Relaxed structures from a DFT study of Al on W's site in a stack of monoclinic HfO2(010) between W(110) electrodes

They can include metastable forms and reference structures, such as a clean host or a free molecule. Learned potentials proposed many of the starting structures, and made any amorphous part.

A periodic cell (AlHf56O112W74), relaxed in r2SCAN:
243
Lattice="10.59 0 0 -1.6816 10.0883 0 0.0803 -0.7164 30.0287" pbc="T T T"
W 0.719 6.162 0.036
W 6.094 7.549 0.014
W 5.5 2.236 0.075
W 3.167 4.232 0.149
W 8.476 5.514 0.132
W 3.277 6.863 0.078
W 6.78 1.136 2.14
W 9.489 1.811 2.141
W 4.048 0.456 2.157
W 1.605 2.47 2.177
W 4.312 3.149 2.227
W 7.028 3.832 2.224
W 9.754 4.484 2.192
W 1.85 5.159 2.239
W 7.293 6.524 2.211
W -0.585 7.191 2.218
W 2.123 7.872 2.224
W 4.836 8.548 2.166
W 7.568 9.206 2.17
W -0.323 9.88 2.156
W 4.605 5.85 2.252
W 8.008 0.128 4.384
W 0.125 0.802 4.41
W 2.826 1.472 4.416
W 5.547 2.139 4.422
W 8.262 2.816 4.399
W 0.375 3.488 4.429
W 5.803 4.837 4.441
W 8.523 5.512 4.441
W 3.348 6.862 4.449
W 6.068 7.533 4.419
W 8.778 8.207 4.424
W 0.878 8.884 4.439
W 3.608 9.549 4.41
W 3.088 4.168 4.459
W 0.63 6.192 4.452
W 4.073 0.465 6.642
W 6.774 1.146 6.614
W 9.484 1.8 6.622
W 7.035 3.848 6.646
W 4.864 8.548 6.625
W 7.529 9.189 6.635
W 1.564 2.518 6.677
W 4.303 3.158 6.684
W 9.752 4.528 6.675
W 1.835 5.167 6.686
W 4.578 5.852 6.664
W 7.304 6.511 6.671
W -0.616 7.175 6.697
W 2.106 7.86 6.662
W -0.347 9.893 6.697
Al 2.765 1.388 8.697
W 8.278 2.846 8.716
W 3.291 6.887 8.739
W -0.035 0.761 8.844
W 5.659 2.147 8.848
W 3.615 9.544 8.778
W 8.033 0.177 8.873
W 3.065 4.238 8.863
W 5.844 4.878 8.879
W 6.013 7.516 8.877
W 8.745 8.163 8.918
W 0.804 8.809 8.886
W 0.337 3.5 8.99
W 0.593 6.202 8.965
W 8.496 5.472 9.083
O 3.551 2.386 9.931
O 0.724 1.978 10.386
O 4.499 4.721 10.59
O 2.48 -0.21 10.656
O 3.516 9.81 10.775
O 7.919 0.057 10.858
O 5.525 7.599 10.893
O 6.012 2.392 11.023
Hf 7.322 8.54 11.421
Hf 7.882 3.493 11.522
Hf 2.058 8.645 11.593
Hf 4.161 2.942 11.763
Hf 1.091 0.709 11.927
Hf 0.195 5.708 11.931
Hf 5.479 5.946 11.998
Hf 6.431 0.579 12.124
O 1.879 6.84 12.524
O 2.762 1.763 12.621
O 8.015 1.861 12.725
O 7.212 6.869 12.657
O 9.285 4.414 12.807
O 8.575 9.505 12.857
O 6.641 4.427 13.004
O 4.062 4.45 13.124
O 1.302 4.493 13.119
O 0.648 9.399 13.149
O 3.255 9.492 13.192
O 5.243 1.949 13.349
O -0.735 6.875 13.321
O 5.926 9.41 13.28
O 0.143 1.816 13.407
O 4.484 6.907 13.45
Hf 9.025 0.736 14.127
Hf 2.754 5.797 14.089
Hf 8.151 5.787 14.063
Hf 3.643 0.724 14.225
Hf 0.15 3.512 14.539
Hf -0.698 8.544 14.543
Hf 5.413 3.608 14.664
Hf 4.578 8.571 14.659
O 8.998 2.473 15.218
O 2.797 7.52 15.242
O 8.15 7.513 15.186
O 3.698 2.491 15.28
O 2.381 -0.131 15.642
O 10.358 -0.142 15.625
O 1.567 4.913 15.622
O 6.861 4.921 15.56
O 9.509 4.922 15.603
O 5.03 -0.107 15.734
O 7.711 -0.107 15.683
O 4.197 4.945 15.724
O 1.041 2.474 16.035
O 6.342 2.458 16.028
O 0.184 7.506 16.031
O 5.498 7.507 16.087
Hf 8.073 3.519 16.697
Hf 7.242 8.565 16.714
Hf 2.757 3.543 16.756
Hf 1.918 8.562 16.762
Hf 0.176 5.769 17.144
Hf 1.015 0.746 17.165
Hf 6.335 0.74 17.194
Hf 5.471 5.799 17.208
O 2.741 1.788 17.826
O 8.057 1.804 17.819
O 1.903 6.83 17.837
O 7.228 6.827 17.812
O 4.03 4.408 18.23
O 6.685 4.383 18.242
O 9.338 4.399 18.154
O 3.206 9.433 18.224
O 8.504 9.443 18.167
O 1.384 4.393 18.278
O 0.55 9.434 18.269
O 5.86 9.429 18.282
O 0.103 1.794 18.643
O 5.397 1.802 18.649
O -0.721 6.821 18.637
O 4.555 6.84 18.667
Hf 8.953 0.737 19.319
Hf 3.661 0.755 19.327
Hf 2.809 5.795 19.348
Hf 8.119 5.764 19.308
Hf -0.721 8.546 19.746
Hf 0.097 3.524 19.759
Hf 5.386 3.539 19.756
Hf 4.569 8.585 19.778
O 3.643 2.496 20.398
O 8.936 2.486 20.385
O 8.134 7.496 20.392
O 2.834 7.519 20.452
O 6.811 4.916 20.747
O 2.38 -0.139 20.772
O 7.663 -0.13 20.77
O 10.313 -0.143 20.842
O 1.519 4.933 20.791
O 5.016 -0.117 20.881
O 4.165 4.911 20.911
O 9.461 4.911 20.875
O 1.006 2.475 21.218
O 6.28 2.465 21.223
O 0.188 7.515 21.238
O 5.496 7.485 21.21
Hf 2.718 3.541 21.924
Hf 7.994 3.527 21.891
Hf 7.205 8.544 21.878
Hf 1.907 8.592 21.929
Hf 1.015 0.716 22.314
Hf 6.255 0.777 22.378
Hf 0.154 5.789 22.369
Hf 5.423 5.8 22.389
O 2.741 1.794 22.947
O 8.019 1.772 22.959
O 7.178 6.847 23.061
O 1.87 6.887 23.089
O 5.82 9.357 23.316
O 1.34 4.386 23.443
O 6.608 4.358 23.354
O 9.276 4.366 23.398
O 8.518 9.345 23.372
O 0.542 9.451 23.439
O 3.182 9.466 23.4
O 3.946 4.448 23.457
O 0.103 1.741 23.768
O 4.485 6.86 23.849
O 5.348 1.873 23.872
O -0.716 6.828 23.851
Hf 8.909 0.622 24.369
Hf 3.584 0.814 24.533
Hf 8.101 5.734 24.469
Hf 2.745 5.804 24.547
Hf -0.01 3.425 24.938
Hf 4.559 8.659 24.911
Hf 5.273 3.598 24.999
Hf -0.65 8.602 25.015
O 7.367 0.145 25.615
O 9.073 2.172 25.618
O 3.464 2.555 25.644
O 6.675 5.004 25.73
O 2.372 -0.103 25.925
O 4.942 -0.029 25.933
O 1.303 4.958 25.919
O 8.601 7.178 25.911
O 3.082 7.416 25.946
O 10.12 -0.395 26.085
O 9.248 4.627 26.122
O 3.947 4.949 26.221
O 5.832 7.603 26.288
O 0.531 7.588 26.417
O 0.84 2.409 26.508
O 6.116 2.675 26.596
Hf 2.429 3.609 27.094
Hf 1.97 8.912 27.165
Hf -0.23 5.963 27.308
Hf 6.401 0.758 27.378
Hf 9.915 1.25 27.381
Hf 7.486 4.087 27.368
Hf 7.486 8.09 27.362
Hf 4.502 6.586 27.488
O 8.22 -0.277 27.903
O 8.183 2.173 27.902
O 3.997 8.735 27.882
O 8.498 5.977 28.229
O 0.588 4.335 28.325
O 5.976 5.275 28.253
O 4.463 0.836 28.403
O 2.294 2.396 28.755
W 8.122 -0.6 29.933
W 2.957 0.696 29.861
W 8.33 2.193 29.932
W 0.481 2.701 29.938
W 3.686 8.7 29.882
W 0.275 -0.016 29.97
W 5.785 4.154 30.016
W 8.907 7.434 29.953
W 0.982 8.137 29.967

A periodic cell (AlHf56O112W74), relaxed in r2SCAN:
243
Lattice="10.59 0 0 -1.6816 10.0883 0 0.0803 -0.7164 30.0287" pbc="T T T"
W 0.726 6.201 0.04
W 6.099 7.588 0.023
W 5.511 2.279 0.075
W 8.483 5.56 0.13
W 3.286 6.902 0.084
W 3.173 4.275 0.15
W 6.789 1.182 2.141
W 9.494 1.855 2.143
W 4.056 0.504 2.158
W 1.61 2.517 2.181
W 4.32 3.195 2.23
W 7.036 3.879 2.224
W 9.76 4.529 2.195
W 1.856 5.202 2.241
W 7.298 6.568 2.21
W -0.58 7.236 2.216
W 2.13 7.918 2.223
W 4.844 8.595 2.169
W 7.575 9.253 2.172
W -0.317 9.927 2.156
W 4.61 5.894 2.255
W 8.01 0.186 4.392
W 0.127 0.862 4.412
W 2.83 1.526 4.411
W 5.556 2.194 4.422
W 8.267 2.872 4.408
W 0.38 3.538 4.442
W 5.808 4.888 4.445
W 8.526 5.565 4.441
W 0.636 6.242 4.45
W 3.352 6.913 4.448
W 6.068 7.589 4.418
W 8.778 8.26 4.417
W 0.88 8.94 4.424
W 3.615 9.606 4.406
W 3.092 4.219 4.471
W 4.076 0.523 6.604
W 6.779 1.203 6.619
W 9.488 1.864 6.641
W 7.037 3.888 6.648
W 2.123 7.928 6.643
W 4.864 8.613 6.627
W 7.527 9.249 6.627
W 1.346 -0.128 6.678
W 1.563 2.583 6.709
W 4.311 3.212 6.699
W 9.752 4.589 6.686
W 1.836 5.223 6.693
W 4.583 5.909 6.665
W 7.301 6.566 6.667
W -0.603 7.245 6.676
Al 3.002 1.619 8.718
W 8.273 2.913 8.74
W 3.285 6.975 8.726
W -0.038 0.806 8.835
W 3.587 9.645 8.792
W 8.006 0.226 8.903
W 5.63 2.222 8.937
W 3.03 4.335 8.917
W 5.833 4.914 8.875
W 0.548 6.345 8.881
W 6.019 7.58 8.857
W 8.727 8.242 8.887
W 0.796 8.939 8.862
W 8.502 5.551 8.992
W 0.413 3.512 9.094
O 0.551 1.874 10.458
O 4.468 4.954 10.505
O 1.877 4.074 10.742
O 0.717 9.712 10.716
O 3.498 9.608 10.797
O 7.876 0.039 10.859
O 5.524 7.535 10.866
O 5.627 2.393 11.075
Hf 7.274 8.521 11.423
Hf 3.639 3.158 11.464
Hf 7.844 3.446 11.528
Hf 2.022 8.541 11.66
Hf 1.063 0.619 11.949
Hf 0.411 5.464 11.851
Hf 5.489 5.899 12.04
Hf 6.304 0.598 12.084
O 2.816 1.666 12.522
O 1.984 6.685 12.478
O 8.001 1.818 12.637
O 7.259 6.819 12.611
O 9.332 4.356 12.664
O 8.559 9.433 12.854
O 4.106 4.387 13.042
O 6.69 4.389 13.005
O 0.655 9.332 13.182
O 3.226 9.405 13.19
O 5.885 9.398 13.24
O 1.373 4.388 13.291
O -0.614 6.74 13.329
O 0.161 1.738 13.45
O 4.534 6.845 13.506
O 5.4 1.755 13.578
Hf 8.226 5.733 14.013
Hf 8.991 0.687 14.104
Hf 3.669 0.702 14.221
Hf 2.809 5.72 14.167
Hf -0.677 8.441 14.532
Hf 0.161 3.424 14.605
Hf 5.432 3.51 14.602
Hf 4.581 8.556 14.647
O 8.154 7.447 15.143
O 8.938 2.436 15.169
O 3.631 2.488 15.217
O 2.788 7.478 15.237
O 6.88 4.872 15.53
O 10.349 -0.203 15.611
O 9.526 4.86 15.598
O 2.389 -0.175 15.653
O 7.708 -0.141 15.663
O 1.588 4.88 15.711
O 4.211 4.896 15.695
O 5.026 -0.155 15.752
O 1.017 2.429 16.096
O 6.292 2.463 16.113
O 0.177 7.465 16.066
O 5.5 7.483 16.087
Hf 8.061 3.492 16.692
Hf 7.253 8.521 16.691
Hf 2.778 3.494 16.777
Hf 1.925 8.527 16.767
Hf 1.024 0.669 17.162
Hf 6.339 0.71 17.196
Hf 0.194 5.721 17.159
Hf 5.493 5.755 17.173
O 2.771 1.726 17.811
O 8.083 1.758 17.797
O 7.259 6.78 17.781
O 1.915 6.793 17.851
O 4.053 4.37 18.218
O 6.702 4.354 18.246
O 9.351 4.359 18.151
O 3.216 9.397 18.234
O 8.515 9.393 18.16
O 1.407 4.345 18.31
O 0.563 9.386 18.285
O 5.878 9.388 18.272
O 0.133 1.736 18.664
O 5.424 1.754 18.682
O -0.702 6.776 18.663
O 4.582 6.795 18.66
Hf 3.674 0.72 19.336
Hf 8.965 0.702 19.308
Hf 8.13 5.733 19.303
Hf 2.828 5.762 19.349
Hf 0.106 3.481 19.759
Hf 5.4 3.51 19.755
Hf -0.714 8.508 19.751
Hf 4.582 8.548 19.765
O 3.644 2.473 20.39
O 8.933 2.453 20.374
O 8.131 7.467 20.387
O 2.847 7.488 20.451
O 6.821 4.889 20.749
O 2.389 -0.166 20.78
O 7.67 -0.158 20.764
O 10.321 -0.176 20.848
O 1.53 4.909 20.804
O 5.027 -0.151 20.888
O 4.179 4.881 20.912
O 9.47 4.875 20.88
O 6.284 2.443 21.235
O 1.008 2.452 21.233
O 0.196 7.489 21.25
O 5.502 7.46 21.214
Hf 2.729 3.517 21.923
Hf 8.005 3.501 21.887
Hf 7.212 8.521 21.873
Hf 1.92 8.565 21.927
Hf 1.024 0.69 22.314
Hf 6.265 0.751 22.375
Hf 0.166 5.758 22.366
Hf 5.433 5.777 22.386
O 2.754 1.77 22.944
O 8.035 1.744 22.954
O 7.189 6.823 23.055
O 1.883 6.863 23.09
O 5.83 9.334 23.318
O 6.62 4.335 23.355
O 9.285 4.34 23.403
O 8.526 9.322 23.378
O 0.553 9.427 23.441
O 3.189 9.447 23.406
O 1.352 4.361 23.451
O 3.956 4.431 23.458
O 0.121 1.715 23.782
O 5.361 1.852 23.876
O -0.699 6.801 23.856
O 4.498 6.841 23.856
Hf 8.918 0.603 24.369
Hf 3.591 0.797 24.53
Hf 8.109 5.718 24.464
Hf 2.754 5.787 24.545
Hf -0.005 3.408 24.936
Hf 4.562 8.646 24.908
Hf 5.283 3.583 24.99
Hf -0.647 8.586 25.006
O 7.366 0.136 25.611
O 9.078 2.157 25.617
O 3.47 2.545 25.64
O 6.676 4.999 25.726
O 2.374 -0.115 25.924
O 4.944 -0.037 25.939
O 1.307 4.948 25.921
O 8.588 7.177 25.889
O 3.082 7.407 25.948
O 10.126 -0.404 26.093
O 9.249 4.617 26.137
O 3.954 4.941 26.226
O 5.831 7.601 26.299
O 0.527 7.577 26.424
O 0.844 2.404 26.518
O 6.122 2.675 26.602
Hf 2.439 3.603 27.082
Hf 1.967 8.901 27.16
Hf -0.227 5.952 27.312
Hf 6.405 0.756 27.373
Hf 9.916 1.247 27.383
Hf 7.481 4.095 27.368
Hf 7.492 8.089 27.352
Hf 4.496 6.583 27.491
O 8.225 -0.267 27.899
O 8.193 2.189 27.905
O 3.998 8.742 27.882
O 8.494 6.035 28.219
O 0.602 4.346 28.337
O 5.987 5.303 28.253
O 4.481 0.863 28.415
O 2.305 2.426 28.764
W 8.13 -0.564 29.927
W 2.965 0.734 29.866
W 8.336 2.232 29.931
W 0.486 2.744 29.939
W 3.695 8.74 29.878
W 0.28 0.029 29.976
W 5.79 4.194 30.021
W 8.917 7.474 29.957
W 0.989 8.176 29.975

A periodic cell (AlHf56O112W74), relaxed in r2SCAN:
243
Lattice="10.59 0 0 -1.6816 10.0883 0 0.0803 -0.7164 30.0287" pbc="T T T"
W 0.716 6.15 0.045
W 6.095 7.535 0.017
W 5.496 2.221 0.081
W 8.476 5.501 0.139
W 3.276 6.85 0.087
W 3.163 4.22 0.155
W 6.775 1.122 2.148
W 9.485 1.797 2.147
W 4.043 0.443 2.168
W 1.603 2.456 2.187
W 4.308 3.134 2.234
W 7.024 3.817 2.229
W 9.753 4.47 2.2
W 1.847 5.145 2.246
W 7.29 6.51 2.215
W -0.586 7.178 2.226
W 2.119 7.86 2.232
W 4.831 8.536 2.174
W 7.564 9.193 2.175
W -0.326 9.867 2.164
W 4.601 5.837 2.257
W 8.003 0.114 4.388
W 0.124 0.786 4.421
W 2.824 1.457 4.435
W 5.539 2.122 4.433
W 8.26 2.801 4.403
W 0.376 3.472 4.44
W 5.803 4.821 4.446
W 8.522 5.498 4.442
W 6.065 7.519 4.421
W 8.777 8.193 4.43
W 3.599 9.538 4.426
W 3.085 4.153 4.465
W 0.63 6.178 4.459
W 3.345 6.85 4.453
W 0.877 8.872 4.456
W 6.765 1.134 6.621
W 9.472 1.783 6.62
W 4.859 8.536 6.626
W 7.523 9.171 6.634
W 4.044 0.469 6.71
W 1.575 2.496 6.706
W 4.302 3.146 6.688
W 7.038 3.833 6.651
W 9.752 4.508 6.68
W 1.84 5.153 6.687
W 4.579 5.839 6.664
W 7.305 6.495 6.672
W -0.619 7.157 6.702
W 2.105 7.851 6.675
W -0.349 9.883 6.72
W 8.298 2.822 8.734
W 3.305 6.868 8.745
W -0.07 0.72 8.832
W 5.653 2.142 8.849
W 3.635 9.527 8.784
W 8.016 0.153 8.878
W 3.09 4.228 8.855
W 5.854 4.864 8.88
W 6.025 7.499 8.873
W 8.745 8.133 8.932
W 0.802 8.755 8.882
Al 2.593 1.341 8.953
W 0.344 3.485 8.965
W 0.599 6.173 8.965
W 8.504 5.45 9.091
O 3.643 2.401 9.91
O 0.994 1.892 10.23
O 2.563 -0.101 10.575
O 4.52 4.728 10.597
O 3.535 9.808 10.772
O 7.907 0.045 10.86
O 5.532 7.586 10.888
O 6.031 2.399 11.033
Hf 7.324 8.539 11.419
Hf 7.893 3.498 11.523
Hf 2.061 8.653 11.555
Hf 4.181 2.956 11.77
Hf 1.097 0.689 11.92
Hf 0.193 5.722 11.922
Hf 5.486 5.949 12.01
Hf 6.433 0.585 12.13
O 1.882 6.857 12.512
O 2.768 1.774 12.605
O 8.017 1.861 12.73
O 7.213 6.877 12.668
O 9.291 4.42 12.817
O 8.57 9.506 12.865
O 6.647 4.43 13.013
O 1.306 4.507 13.108
O 4.068 4.46 13.13
O 0.625 9.409 13.087
O 3.245 9.498 13.186
O -0.734 6.88 13.322
O 5.922 9.414 13.285
O 0.142 1.832 13.351
O 5.248 1.956 13.354
O 4.482 6.917 13.449
Hf 9.025 0.736 14.122
Hf 2.752 5.809 14.079
Hf 8.155 5.789 14.067
Hf 3.643 0.736 14.21
Hf 0.154 3.519 14.522
Hf -0.701 8.546 14.536
Hf 5.418 3.615 14.669
Hf 4.574 8.578 14.66
O 9.012 2.473 15.214
O 2.795 7.526 15.238
O 8.157 7.518 15.19
O 3.704 2.494 15.278
O 2.38 -0.136 15.61
O 10.361 -0.135 15.62
O 1.569 4.917 15.613
O 6.867 4.926 15.566
O 9.516 4.922 15.6
O 5.028 -0.099 15.731
O 7.713 -0.102 15.683
O 4.2 4.949 15.726
O 1.05 2.472 16.012
O 6.35 2.461 16.027
O 0.184 7.51 16.026
O 5.498 7.512 16.084
Hf 2.759 3.549 16.749
Hf 8.081 3.518 16.695
Hf 7.242 8.569 16.714
Hf 1.916 8.567 16.757
Hf 0.178 5.774 17.14
Hf 6.335 0.743 17.193
Hf 1.015 0.753 17.158
Hf 5.473 5.803 17.209
O 2.742 1.79 17.816
O 8.059 1.806 17.818
O 1.906 6.833 17.831
O 7.228 6.832 17.813
O 4.031 4.41 18.228
O 6.687 4.386 18.241
O 9.34 4.402 18.152
O 3.205 9.436 18.222
O 8.504 9.448 18.164
O 1.386 4.395 18.271
O 0.548 9.439 18.257
O 5.86 9.432 18.282
O 0.104 1.799 18.634
O 5.397 1.806 18.647
O -0.719 6.824 18.634
O 4.555 6.843 18.667
Hf 8.954 0.739 19.32
Hf 3.661 0.759 19.324
Hf 2.81 5.797 19.346
Hf 8.12 5.766 19.308
Hf -0.721 8.549 19.744
Hf 0.098 3.527 19.758
Hf 5.387 3.542 19.756
Hf 4.568 8.588 19.778
O 3.642 2.498 20.395
O 8.938 2.488 20.384
O 2.833 7.522 20.45
O 8.135 7.499 20.391
O 6.812 4.918 20.747
O 2.38 -0.139 20.766
O 7.664 -0.128 20.77
O 10.314 -0.141 20.841
O 1.519 4.933 20.788
O 5.015 -0.114 20.88
O 4.165 4.913 20.91
O 9.461 4.913 20.874
O 1.006 2.476 21.215
O 6.28 2.466 21.222
O 0.187 7.517 21.237
O 5.495 7.487 21.211
Hf 2.718 3.542 21.924
Hf 7.994 3.529 21.892
Hf 7.205 8.544 21.879
Hf 1.906 8.593 21.929
Hf 1.014 0.718 22.315
Hf 6.254 0.778 22.38
Hf 0.153 5.791 22.37
Hf 5.422 5.801 22.39
O 2.741 1.794 22.946
O 8.018 1.772 22.96
O 7.178 6.847 23.061
O 1.87 6.887 23.089
O 5.819 9.358 23.317
O 1.339 4.386 23.443
O 6.608 4.359 23.355
O 9.275 4.367 23.399
O 8.516 9.347 23.372
O 0.541 9.451 23.438
O 3.181 9.466 23.4
O 3.945 4.448 23.458
O 0.102 1.742 23.768
O 5.348 1.872 23.873
O -0.716 6.828 23.853
O 4.484 6.86 23.851
Hf 8.907 0.621 24.371
Hf 3.584 0.813 24.534
Hf 8.099 5.734 24.473
Hf 2.743 5.803 24.549
Hf -0.012 3.425 24.94
Hf 4.558 8.658 24.913
Hf 5.271 3.597 25.002
Hf -0.651 8.6 25.019
O 7.367 0.142 25.619
O 9.072 2.171 25.621
O 3.462 2.553 25.647
O 6.673 5.002 25.734
O 2.372 -0.106 25.925
O 4.942 -0.032 25.935
O 1.302 4.955 25.923
O 8.596 7.178 25.912
O 3.079 7.415 25.948
O 10.119 -0.396 26.087
O 9.247 4.627 26.124
O 3.944 4.947 26.224
O 5.828 7.6 26.291
O 0.526 7.586 26.426
O 0.838 2.406 26.51
O 6.114 2.671 26.599
Hf 2.427 3.605 27.099
Hf 1.968 8.911 27.17
Hf -0.23 5.957 27.315
Hf 6.398 0.754 27.384
Hf 9.914 1.247 27.383
Hf 7.483 4.083 27.372
Hf 7.483 8.086 27.366
Hf 4.498 6.584 27.491
O 8.218 -0.282 27.91
O 8.181 2.168 27.906
O 3.994 8.73 27.888
O 8.496 5.968 28.233
O 0.587 4.33 28.329
O 5.972 5.269 28.259
O 4.456 0.831 28.403
O 2.291 2.387 28.76
W 8.116 -0.612 29.94
W 2.955 0.685 29.866
W 8.326 2.18 29.938
W 0.479 2.689 29.945
W 3.684 8.688 29.89
W 0.273 -0.027 29.977
W 5.782 4.14 30.019
W 8.904 7.422 29.959
W 0.98 8.126 29.976

A periodic cell (AlHf56O112W74), relaxed in r2SCAN:
243
Lattice="10.59 0 0 -1.6816 10.0883 0 0.0803 -0.7164 30.0287" pbc="T T T"
W 0.719 6.128 0.049
W 6.098 7.519 0.019
W 5.496 2.203 0.083
W 8.479 5.476 0.149
W 3.272 6.826 0.083
W 3.163 4.199 0.158
W 9.491 1.77 2.15
W 4.044 0.418 2.17
W 6.779 1.095 2.151
W 1.605 2.431 2.193
W 4.311 3.108 2.238
W 7.028 3.791 2.233
W 9.756 4.443 2.209
W 7.292 6.484 2.218
W -0.581 7.152 2.226
W 2.125 7.832 2.232
W 4.834 8.51 2.175
W 7.57 9.165 2.179
W -0.321 9.841 2.163
W 1.853 5.117 2.252
W 4.604 5.812 2.261
W 8.005 0.088 4.392
W 0.126 0.759 4.427
W 2.828 1.429 4.44
W 5.539 2.096 4.433
W 8.264 2.773 4.411
W 5.801 4.792 4.447
W 8.525 5.468 4.448
W 6.066 7.494 4.428
W 8.78 8.165 4.431
W 3.6 9.507 4.424
W 0.384 3.438 4.456
W 3.09 4.121 4.483
W 0.633 6.146 4.468
W 3.347 6.82 4.456
W 0.877 8.843 4.451
W 6.767 1.096 6.607
W 9.496 1.752 6.634
W 7.039 3.793 6.641
W 4.858 8.513 6.629
W 7.535 9.141 6.65
W 4.053 0.43 6.679
W 4.304 3.107 6.719
W 9.771 4.478 6.691
W 1.846 5.111 6.702
W 4.582 5.81 6.676
W 7.297 6.457 6.671
W -0.61 7.13 6.697
W 2.101 7.817 6.677
W -0.33 9.85 6.717
W 1.577 2.452 6.751
W 8.247 2.829 8.695
W 3.328 6.827 8.727
W 3.59 9.496 8.803
W 8.001 0.149 8.871
W -0.074 0.722 8.879
W 5.651 2.131 8.861
W 3.051 4.154 8.928
W 5.824 4.826 8.913
W 0.544 6.14 8.926
W 6.03 7.493 8.887
W 8.679 8.15 8.89
W 0.819 8.773 8.861
Al 2.964 1.459 8.985
W 0.419 3.451 9.012
W 8.451 5.436 9.028
O 2.535 0.18 10.429
O 0.355 1.969 10.487
O 4.418 4.877 10.546
O 0.47 7.53 10.648
O 3.529 9.718 10.796
O 7.897 0.084 10.852
O 5.539 7.587 10.888
O 5.892 2.393 11.013
Hf 7.298 8.575 11.428
Hf 4.029 3.024 11.542
Hf 7.887 3.524 11.54
Hf 1.972 8.676 11.571
Hf 1.045 0.773 11.923
Hf 0.253 5.821 11.927
Hf 5.489 5.948 12.018
Hf 6.374 0.603 12.119
O 2.048 6.859 12.507
O 2.753 1.814 12.554
O 7.246 6.884 12.633
O 8.003 1.882 12.69
O 9.298 4.483 12.743
O 8.555 9.543 12.863
O 4.085 4.447 13.04
O 6.674 4.442 13.004
O 0.615 9.441 13.052
O 1.303 4.571 13.154
O 3.224 9.498 13.197
O 5.902 9.444 13.267
O 0.15 1.848 13.428
O 5.251 1.94 13.361
O -0.691 6.901 13.365
O 4.572 6.89 13.522
Hf 9.003 0.77 14.125
Hf 2.804 5.802 14.103
Hf 8.165 5.816 14.063
Hf 3.64 0.779 14.173
Hf 0.159 3.555 14.542
Hf -0.706 8.589 14.537
Hf 5.408 3.599 14.611
Hf 4.567 8.602 14.655
O 3.668 2.527 15.243
O 8.975 2.523 15.184
O 2.794 7.539 15.234
O 8.143 7.556 15.168
O 6.86 4.945 15.542
O 2.369 -0.106 15.587
O 10.341 -0.101 15.625
O 1.576 4.943 15.639
O 9.514 4.956 15.594
O 5.01 -0.073 15.734
O 7.7 -0.075 15.671
O 4.204 4.955 15.696
O 1.025 2.51 16.044
O 6.323 2.491 16.031
O 0.169 7.549 16.039
O 5.483 7.551 16.108
Hf 8.063 3.547 16.689
Hf 1.913 8.595 16.743
Hf 7.235 8.592 16.712
Hf 2.761 3.566 16.75
Hf 0.183 5.801 17.139
Hf 1.011 0.773 17.156
Hf 6.325 0.766 17.184
Hf 5.474 5.818 17.186
O 2.75 1.802 17.804
O 8.061 1.825 17.802
O 7.239 6.843 17.793
O 1.909 6.859 17.828
O 9.341 4.422 18.144
O 4.034 4.43 18.214
O 6.685 4.407 18.236
O 3.204 9.453 18.221
O 8.503 9.465 18.164
O 1.389 4.418 18.281
O 0.547 9.461 18.255
O 5.859 9.456 18.277
O 0.108 1.812 18.643
O -0.715 6.84 18.642
O 5.399 1.822 18.65
O 4.564 6.853 18.666
Hf 3.661 0.772 19.32
Hf 8.95 0.759 19.313
Hf 2.811 5.817 19.34
Hf 8.12 5.784 19.3
Hf -0.722 8.568 19.741
Hf 0.098 3.546 19.755
Hf 5.386 3.561 19.752
Hf 4.568 8.601 19.77
O 3.637 2.517 20.387
O 8.931 2.507 20.376
O 2.832 7.538 20.446
O 8.13 7.517 20.383
O 6.812 4.934 20.744
O 2.38 -0.124 20.765
O 7.662 -0.113 20.766
O 10.311 -0.124 20.841
O 1.52 4.952 20.792
O 5.013 -0.099 20.878
O 4.165 4.928 20.907
O 9.461 4.93 20.872
O 1.002 2.494 21.218
O 6.275 2.484 21.223
O 0.183 7.535 21.241
O 5.493 7.503 21.212
Hf 7.994 3.543 21.887
Hf 2.718 3.556 21.921
Hf 1.906 8.606 21.926
Hf 7.205 8.559 21.875
Hf 1.014 0.731 22.312
Hf 6.254 0.791 22.373
Hf 0.154 5.805 22.366
Hf 5.424 5.815 22.386
O 2.743 1.807 22.945
O 8.019 1.785 22.957
O 1.871 6.9 23.089
O 7.18 6.861 23.061
O 5.819 9.372 23.314
O 1.34 4.401 23.446
O 6.609 4.373 23.356
O 9.276 4.378 23.395
O 8.517 9.358 23.373
O 0.541 9.464 23.438
O 3.183 9.477 23.398
O 3.947 4.458 23.457
O 0.1 1.753 23.767
O 5.35 1.881 23.874
O -0.716 6.839 23.855
O 4.486 6.868 23.85
Hf 8.906 0.633 24.365
Hf 3.586 0.822 24.531
Hf 8.1 5.743 24.471
Hf 2.745 5.812 24.547
Hf -0.009 3.435 24.935
Hf 4.561 8.666 24.909
Hf 5.273 3.604 25.002
Hf -0.646 8.608 25.019
O 7.374 0.146 25.622
O 9.074 2.178 25.622
O 3.465 2.56 25.649
O 6.678 5.005 25.737
O 2.377 -0.099 25.925
O 4.947 -0.028 25.934
O 1.306 4.961 25.928
O 8.608 7.176 25.927
O 3.086 7.42 25.948
O 10.123 -0.392 26.09
O 9.251 4.631 26.114
O 3.947 4.952 26.225
O 5.835 7.604 26.293
O 0.533 7.593 26.423
O 0.842 2.411 26.505
O 6.117 2.673 26.598
Hf 2.428 3.607 27.102
Hf 1.974 8.918 27.169
Hf -0.227 5.96 27.308
Hf 6.4 0.757 27.382
Hf 9.921 1.255 27.377
Hf 7.49 4.083 27.37
Hf 7.489 8.097 27.367
Hf 4.506 6.585 27.488
O 8.217 -0.282 27.914
O 8.187 2.166 27.909
O 3.997 8.726 27.892
O 8.508 5.923 28.246
O 0.572 4.324 28.331
O 5.974 5.261 28.266
O 4.454 0.822 28.399
O 2.287 2.375 28.758
W 8.118 -0.632 29.942
W 2.957 0.668 29.866
W 8.327 2.159 29.941
W 3.681 8.665 29.893
W 0.274 -0.051 29.976
W 0.482 2.665 29.952
W 5.784 4.122 30.024
W 8.904 7.398 29.958
W 0.981 8.109 29.971
